Relaxed point defects in BaCdSiTe4 (Ama2)

Each is one defect in a periodic cell, named by the atoms that it adds and removes. Nearby atoms may have rearranged, and its site needn't be the most stable one. Unless it was free, the lattice is the bulk crystal's, which may come from another functional.

One Cd vacancy (Ba8Cd7Si8Te32, charge -2), loosely relaxed in r2SCAN+rVV10:
55
Lattice="0 -11.9086 -6.978 0 11.9086 -6.978 12.0376 0 -6.978" pbc="T T T"
Si 9.029 2.763 -17.458
Te 11.097 2.741 -15.984
Te 7.008 2.825 -15.922
Te 8.987 -5.117 -15.619
Te 9.028 -1.064 -15.398
Si 9.031 -3.187 -13.988
Cd 9.088 3.037 -14
Si 9.028 8.722 -13.988
Ba 0.029 0.042 -13.856
Ba 5.992 0.045 -13.854
Te 0.939 3.159 -12.566
Te 5.111 3.187 -12.602
Te 6.987 -3.152 -12.483
Te 11.093 -3.194 -12.506
Te 6.97 8.722 -12.499
Te 11.078 8.753 -12.491
Te 9.002 -11.08 -12.108
Te 3.009 -0.817 -12.104
Te 9.053 0.829 -12.105
Te 3.008 -4.866 -11.956
Te 9.05 -7.014 -11.884
Te 8.998 4.892 -11.883
Cd 9.061 -2.924 -10.535
Si 3.01 -2.769 -10.514
Si 9.034 2.763 -10.477
Cd 9.009 8.983 -10.535
Ba 0.02 -5.981 -10.367
Ba 5.994 -5.981 -10.361
Ba 0.141 5.82 -10.379
Ba 5.872 5.819 -10.374
Te 0.954 -2.787 -9.017
Te 5.075 -2.777 -9.031
Te 6.971 2.748 -8.996
Te 11.061 2.819 -8.951
Te 0.954 9.097 -9.023
Te 5.072 9.102 -9.035
Te 3.001 -6.804 -8.618
Te 9.066 -5.116 -8.642
Te 3.012 -10.851 -8.457
Te 3.008 1.17 -8.5
Te 9.024 -1.065 -8.42
Te 3.002 5.274 -8.429
Cd 3.02 -2.974 -7.071
Si 3.007 3.207 -7.071
Cd 3.017 8.917 -7.06
Si 3.013 -8.754 -6.951
Cd 8.99 3.037 -7.02
Ba 0.07 0.02 -6.899
Ba 5.949 0.025 -6.897
Te 0.964 3.148 -5.499
Te 5.061 3.161 -5.513
Te 3.01 -0.838 -5.128
Te 3.008 -4.878 -5.021
Cd 3.02 2.941 -3.555
Si 3.01 -2.799 -3.54

One Cd vacancy (Ba8Cd7Si8Te32), relaxed in r2SCAN+rVV10:
55
Lattice="0 -11.9086 -6.978 0 11.9086 -6.978 12.0376 0 -6.978" pbc="T T T"
Si 8.971 2.8 -17.474
Te 11.041 2.791 -16.004
Te 6.954 2.844 -15.933
Te 8.993 -5.085 -15.608
Te 9.024 -1.032 -15.413
Si 9.012 -3.146 -13.991
Cd 9.03 3.037 -14.015
Si 9.045 8.765 -13.992
Ba 0.003 0.038 -13.858
Ba 6.013 0.034 -13.862
Ba 12.031 0.062 -13.865
Si 3.019 3.139 -13.857
Te 6.973 -3.138 -12.48
Te 11.081 -3.13 -12.519
Te 0.965 3.091 -12.459
Te 5.12 3.137 -12.53
Te 6.981 8.791 -12.511
Te 11.088 8.768 -12.489
Te 8.998 -11.051 -12.112
Te 3.011 -0.806 -12.12
Te 9.056 0.855 -12.101
Te 8.932 -6.991 -11.922
Te 3.008 -4.879 -11.879
Te 9.115 4.912 -11.921
Ba 11.993 -6.039 -10.518
Cd 9.042 -2.901 -10.538
Si 3.011 -2.732 -10.513
Si 9.086 2.799 -10.489
Ba 6.046 5.868 -10.514
Cd 9.026 9.007 -10.539
Cd 3.026 -8.922 -10.433
Ba 0.014 -5.892 -10.255
Ba 5.998 -5.89 -10.24
Te 3.005 4.146 -9.169
Te 0.981 -2.706 -8.99
Te 5.048 -2.692 -9.001
Te 7.021 2.803 -9.01
Te 11.117 2.837 -8.972
Te 0.97 8.989 -8.991
Te 5.056 8.995 -9.001
Te 3.001 1.359 -8.696
Te 9.062 -5.084 -8.627
Te 2.996 -6.794 -8.524
Te 3.005 -10.847 -8.422
Te 9.028 -1.03 -8.435
Cd 3.02 -3.012 -7.026
Cd 9.051 3.047 -7.037
Cd 3.017 8.91 -7.015
Ba 6.022 0.061 -6.887
Si 3.01 3.159 -6.836
Te 5.086 3.21 -5.468
Te 0.945 3.194 -5.449
Te 3.005 -0.825 -5.101
Te 3.005 -4.928 -4.949
Si 3.009 -2.823 -3.517

One Cd vacancy (Ba8Cd7Si8Te32, charge +2), relaxed in r2SCAN+rVV10:
55
Lattice="0 -11.9086 -6.978 0 11.9086 -6.978 12.0376 0 -6.978" pbc="T T T"
Si 9.059 2.859 -17.526
Ba 11.918 -5.815 -17.27
Te 6.981 2.787 -16.076
Te 11.106 2.818 -16.024
Te 8.936 -5.074 -15.548
Te 8.957 -1.026 -15.388
Cd 9.034 3.041 -14.087
Cd 9.086 -8.812 -14.017
Si 8.944 -3.125 -13.941
Ba 5.959 0.033 -13.875
Si 9.028 8.779 -13.949
Ba 0.035 0.006 -13.831
Ba 11.936 -0.01 -13.807
Te 5.411 3.601 -12.994
Te 11.021 -3.14 -12.481
Te 6.957 8.745 -12.477
Te 6.918 -3.096 -12.417
Te 11.06 8.808 -12.436
Te 9.061 -10.995 -12.149
Te 8.953 0.875 -12.148
Te 1.513 3.089 -12.065
Te 8.986 -6.93 -11.957
Te 2.999 -0.812 -12.049
Te 9.017 4.923 -11.963
Te 2.967 -4.876 -11.832
Te 4.045 2.834 -10.579
Si 8.971 2.811 -10.563
Cd 2.899 -8.726 -10.492
Cd 8.994 -2.865 -10.489
Cd 8.984 9.013 -10.499
Ba 11.992 -5.897 -10.418
Si 2.981 -2.744 -10.44
Ba 6.007 6.039 -10.357
Ba 6.004 -5.831 -10.235
Te 11.02 2.803 -9.055
Te 6.916 2.796 -9.032
Te 0.94 -2.725 -8.934
Te 5.022 -2.717 -8.934
Te 0.924 9.084 -8.899
Te 5.023 9.106 -8.923
Te 2.852 -6.653 -8.555
Te 9.045 -5.071 -8.585
Te 2.985 -10.729 -8.509
Te 9.021 -1.012 -8.379
Te 2.93 0.991 -8.351
Si 3.107 -8.644 -7.056
Cd 2.98 -2.976 -6.959
Cd 2.986 8.909 -6.95
Ba 6.014 -0.028 -6.78
Si 2.946 2.685 -6.627
Te 0.842 3.32 -5.581
Te 5.036 3.277 -5.526
Te 2.952 -0.806 -5.01
Te 2.983 -4.869 -4.864
Si 2.965 -2.771 -3.424

One Cd vacancy (Ba8Cd7Si8Te32, charge +4), loosely relaxed in r2SCAN+rVV10:
55
Lattice="0 -11.9086 -6.978 0 11.9086 -6.978 12.0376 0 -6.978" pbc="T T T"
Ba 12.034 0.026 -20.782
Si 9.043 2.888 -17.48
Ba 11.951 -5.862 -17.22
Te 6.954 2.802 -15.998
Te 11.114 2.862 -16.018
Te 8.957 -5.095 -15.517
Te 8.953 -1.034 -15.437
Cd 9.078 3.059 -14.059
Cd 9.082 -8.84 -13.973
Si 8.947 -3.108 -13.959
Si 9.015 8.767 -13.983
Cd 2.974 -2.952 -13.934
Ba 5.961 -0.004 -13.902
Ba 11.882 0.014 -13.837
Te 5.461 3.418 -12.891
Te 6.91 -3.098 -12.457
Te 11.024 -3.118 -12.5
Te 6.96 8.736 -12.489
Te 11.044 8.774 -12.471
Te 9.021 -11.003 -12.067
Te 8.919 0.879 -12.139
Te 2.999 -0.77 -12.004
Te 1.538 3.043 -12.04
Te 9.027 4.947 -11.953
Te 8.967 -6.928 -11.946
Te 2.956 -4.853 -11.854
Si 8.952 2.829 -10.564
Cd 2.948 -8.733 -10.467
Cd 8.969 -2.852 -10.512
Te 4.001 2.982 -10.452
Cd 9.002 8.96 -10.493
Ba 11.98 -5.882 -10.418
Si 2.997 -2.744 -10.437
Ba 6.028 6.097 -10.366
Ba 5.995 -5.838 -10.268
Te 5.061 -2.71 -8.959
Te 6.897 2.84 -9.02
Te 10.981 2.793 -9.038
Te 4.974 9.152 -8.956
Te 0.951 -2.713 -8.947
Te 0.883 9.11 -8.923
Te 9.018 -5.066 -8.624
Te 2.967 -10.746 -8.488
Te 2.921 -6.67 -8.489
Te 9.021 -1.009 -8.387
Te 2.99 0.95 -8.449
Si 3.148 -8.693 -7.027
Cd 3.002 -2.944 -6.98
Ba 6.048 -0.039 -6.768
Si 2.985 2.567 -6.576
Te 0.882 3.234 -5.555
Te 5.066 3.23 -5.521
Te 2.911 -0.752 -5.074
Te 2.977 -4.831 -4.884
Si 2.92 -2.728 -3.454

One Cd vacancy (Ba8Cd7Si8Te32, charge -1, atomic moments summing to 0.6 μB), relaxed in r2SCAN+rVV10:
55
Lattice="0 -11.9086 -6.978 0 11.9086 -6.978 12.0376 0 -6.978" pbc="T T T"
Si 9.033 2.767 -17.455
Te 11.101 2.752 -15.988
Te 6.985 2.799 -15.945
Te 8.993 -5.12 -15.614
Te 9.042 -1.067 -15.399
Si 9.036 -3.188 -13.988
Cd 9.074 3.019 -14.009
Si 9.021 8.722 -13.988
Ba 0.002 0.013 -13.861
Ba 6.019 0.014 -13.86
Te 6.993 -3.158 -12.482
Te 11.098 -3.197 -12.511
Te 1.019 3.124 -12.483
Te 5.035 3.142 -12.523
Te 6.964 8.722 -12.501
Te 11.07 8.743 -12.492
Te 9.017 -11.075 -12.102
Te 3.01 -0.815 -12.098
Te 9.043 0.834 -12.103
Te 9.074 -7.028 -11.898
Te 3.008 -4.873 -11.945
Te 8.982 4.88 -11.898
Cd 9.07 -2.929 -10.535
Si 3.011 -2.771 -10.511
Si 9.028 2.766 -10.477
Cd 9.001 8.979 -10.536
Ba 0.005 -5.972 -10.384
Ba 6.011 -5.969 -10.383
Ba 0.098 5.889 -10.338
Ba 5.916 5.891 -10.336
Te 0.961 -2.781 -9.013
Te 5.07 -2.768 -9.027
Te 6.964 2.76 -9.005
Te 11.077 2.792 -8.972
Te 0.962 9.11 -9.018
Te 5.066 9.116 -9.029
Te 3.007 -6.792 -8.604
Te 9.061 -5.12 -8.635
Te 3.012 -10.852 -8.468
Te 3.008 1.179 -8.531
Te 3.003 5.258 -8.457
Te 9.011 -1.067 -8.421
Cd 3.021 -2.976 -7.062
Si 3.007 3.2 -7.076
Cd 3.018 8.916 -7.052
Si 3.013 -8.756 -7
Cd 8.995 3.02 -7.031
Ba 0.081 0.008 -6.917
Ba 5.936 0.014 -6.917
Te 0.967 3.171 -5.51
Te 5.055 3.182 -5.522
Te 3.009 -0.824 -5.124
Te 3.007 -4.875 -4.999
Cd 3.017 2.953 -3.565
Si 3.01 -2.785 -3.54

One Cd vacancy (Ba8Cd7Si8Te32, charge +1, atomic moments summing to 0.6 μB), loosely relaxed in r2SCAN+rVV10:
55
Lattice="0 -11.9086 -6.978 0 11.9086 -6.978 12.0376 0 -6.978" pbc="T T T"
Si 8.999 2.799 -17.467
Ba 12.001 5.923 -17.398
Ba 12.023 -5.88 -17.273
Te 6.918 2.813 -16.004
Te 11.032 2.813 -15.958
Te 9 -5.091 -15.585
Te 9.029 -1.038 -15.4
Cd 9.1 -8.889 -14.019
Si 9.017 -3.149 -13.975
Cd 8.964 3.013 -14.017
Si 9.042 8.76 -13.975
Ba 0.015 0.005 -13.876
Ba 6.005 0.001 -13.884
Ba 12.009 0.041 -13.817
Te 6.976 -3.129 -12.47
Te 11.081 -3.146 -12.498
Te 1.044 3.104 -12.464
Te 5.015 3.124 -12.496
Te 6.982 8.774 -12.49
Te 11.089 8.771 -12.48
Te 9.051 -11.055 -12.095
Te 3.013 -0.773 -12.09
Te 9.004 0.85 -12.093
Te 8.999 -7.006 -11.928
Te 3.009 -4.851 -11.876
Te 9.055 4.9 -11.93
Cd 9.042 -2.901 -10.521
Si 3.012 -2.717 -10.49
Si 9.061 2.797 -10.487
Cd 9.029 9.004 -10.523
Ba 6.056 5.927 -10.424
Ba 6.03 -5.874 -10.294
Te 3.001 4.01 -9.276
Te 0.979 -2.713 -8.971
Te 5.052 -2.701 -8.982
Te 7.028 2.819 -8.975
Te 11.144 2.798 -9.03
Te 0.97 9.02 -8.975
Te 5.057 9.022 -8.989
Te 3.007 -6.756 -8.57
Te 9.053 -5.09 -8.607
Te 3.009 1.247 -8.644
Te 3.008 -10.823 -8.496
Te 9.028 -1.035 -8.417
Si 3.017 -8.745 -7.017
Cd 3.02 -3.024 -7.012
Cd 3.019 8.938 -6.997
Si 3.009 3.145 -6.887
Ba 6.044 0.046 -6.841
Te 0.935 3.24 -5.512
Te 5.086 3.25 -5.522
Te 3.01 -0.813 -5.105
Te 3.007 -4.918 -4.896
Si 3.009 -2.791 -3.501
Cd 3.014 3.022 -3.534

One Cd vacancy (Ba8Cd7Si8Te32, charge +3, atomic moments summing to 0.6 μB), loosely relaxed in r2SCAN+rVV10:
55
Lattice="0 -11.9086 -6.978 0 11.9086 -6.978 12.0376 0 -6.978" pbc="T T T"
Ba 11.916 -5.83 -17.256
Te 6.967 2.798 -16.074
Te 11.106 2.83 -16.036
Te 8.937 -5.08 -15.538
Te 8.958 -1.029 -15.401
Cd 9.042 3.043 -14.099
Cd 9.085 -8.814 -14.013
Si 9.025 8.781 -13.968
Si 8.943 -3.119 -13.946
Cd 2.991 -2.984 -13.913
Ba 5.955 0.022 -13.9
Ba 0.012 0.036 -13.84
Ba 11.914 -0.005 -13.809
Te 5.444 3.51 -12.972
Te 11.02 -3.134 -12.486
Te 6.957 8.748 -12.491
Te 6.912 -3.094 -12.431
Te 11.05 8.81 -12.446
Te 8.925 0.878 -12.16
Te 9.052 -10.997 -12.147
Te 1.526 3.021 -12.051
Te 8.977 -6.929 -11.959
Te 2.993 -0.786 -12.009
Te 9.019 4.935 -11.99
Te 2.968 -4.866 -11.822
Si 8.972 2.825 -10.589
Si 9.054 -9.048 -10.549
Cd 2.916 -8.725 -10.484
Cd 8.982 -2.862 -10.492
Te 4.061 2.882 -10.549
Cd 8.982 9.005 -10.498
Ba 11.981 -5.899 -10.42
Si 2.984 -2.743 -10.423
Ba 6.029 6.073 -10.377
Ba 6.015 -5.832 -10.24
Te 6.909 2.804 -9.061
Te 11.001 2.801 -9.06
Te 0.939 -2.723 -8.927
Te 5.036 -2.704 -8.929
Te 0.915 9.072 -8.89
Te 5.01 9.109 -8.922
Te 9.041 -5.067 -8.6
Te 2.973 -10.729 -8.501
Te 2.878 -6.659 -8.523
Te 9.016 -1.003 -8.388
Te 2.952 0.988 -8.401
Si 3.117 -8.665 -7.04
Cd 2.979 -2.956 -6.952
Ba 6.025 -0.023 -6.759
Si 2.965 2.645 -6.607
Te 0.855 3.271 -5.564
Te 5.051 3.251 -5.518
Te 2.944 -0.785 -5.016
Te 2.979 -4.851 -4.86
Si 2.954 -2.752 -3.421
